Relaxed point defects in GaInAs2 (I-42d)

Each is one defect in a periodic cell, named by the atoms that it adds and removes. Nearby atoms may have rearranged, and its site needn't be the most stable one. Unless it was free, the lattice is the bulk crystal's, which may come from another functional.

One In vacancy (As32Ga16In15, net moment 1.2 μB), relaxed in r2SCAN+rVV10:
63
Lattice="-11.7507 0 0 0 -11.7507 0 17.626 17.626 11.6539" pbc="T T T"
In -8.816 -8.823 0.01
Ga -11.748 -5.875 0
In -2.93 -2.928 0.01
Ga -5.873 0 0
Ga 0.002 0 0.023
As -1.309 -7.373 1.471
As -7.186 -7.344 1.455
As -4.56 -4.407 1.455
As 1.314 -4.378 1.471
As -7.226 -1.45 1.477
As -1.313 -1.466 1.487
As -4.52 1.45 1.477
As 1.318 1.466 1.487
In -2.928 -5.875 2.911
In 2.933 -5.876 2.911
Ga -5.875 -2.924 2.912
Ga -5.87 2.923 2.912
Ga 0.05 -2.87 2.998
In 2.854 -0.053 3.013
In -2.849 0.052 3.013
Ga -0.044 2.87 2.998
As -1.468 -4.25 4.371
As 4.394 -4.242 4.369
As -4.391 -1.617 4.367
As 4.395 1.616 4.367
As -4.389 4.242 4.369
As 1.474 4.25 4.371
As 1.295 -1.464 4.591
As -1.29 1.464 4.591
Ga 2.884 -2.887 5.797
In 5.878 0 5.824
Ga -2.879 2.887 5.797
In 0.003 5.875 5.83
In 5.878 5.875 5.827
Ga -2.884 -2.882 5.858
Ga 2.89 2.882 5.858
As 1.467 1.292 7.063
As 10.289 10.458 7.063
As 7.503 1.471 7.283
As 4.244 4.392 7.285
As 10.137 4.393 7.287
As 1.619 7.358 7.287
As 7.511 7.359 7.285
As 4.252 10.28 7.283
In 11.806 2.851 8.641
In 11.701 8.899 8.641
In 5.878 2.93 8.743
Ga 2.926 5.873 8.742
Ga 8.83 5.878 8.742
In 5.878 8.82 8.744
Ga 8.883 11.704 8.656
Ga 2.873 11.798 8.656
As 13.203 4.522 10.177
As 7.346 4.562 10.199
As 4.409 7.188 10.199
As 10.303 7.228 10.177
As 7.375 10.439 10.183
As 13.22 10.435 10.168
As 4.381 13.062 10.183
As 10.287 13.066 10.167
In 14.681 8.818 11.644
Ga 11.753 11.751 11.631
In 8.826 14.683 11.644
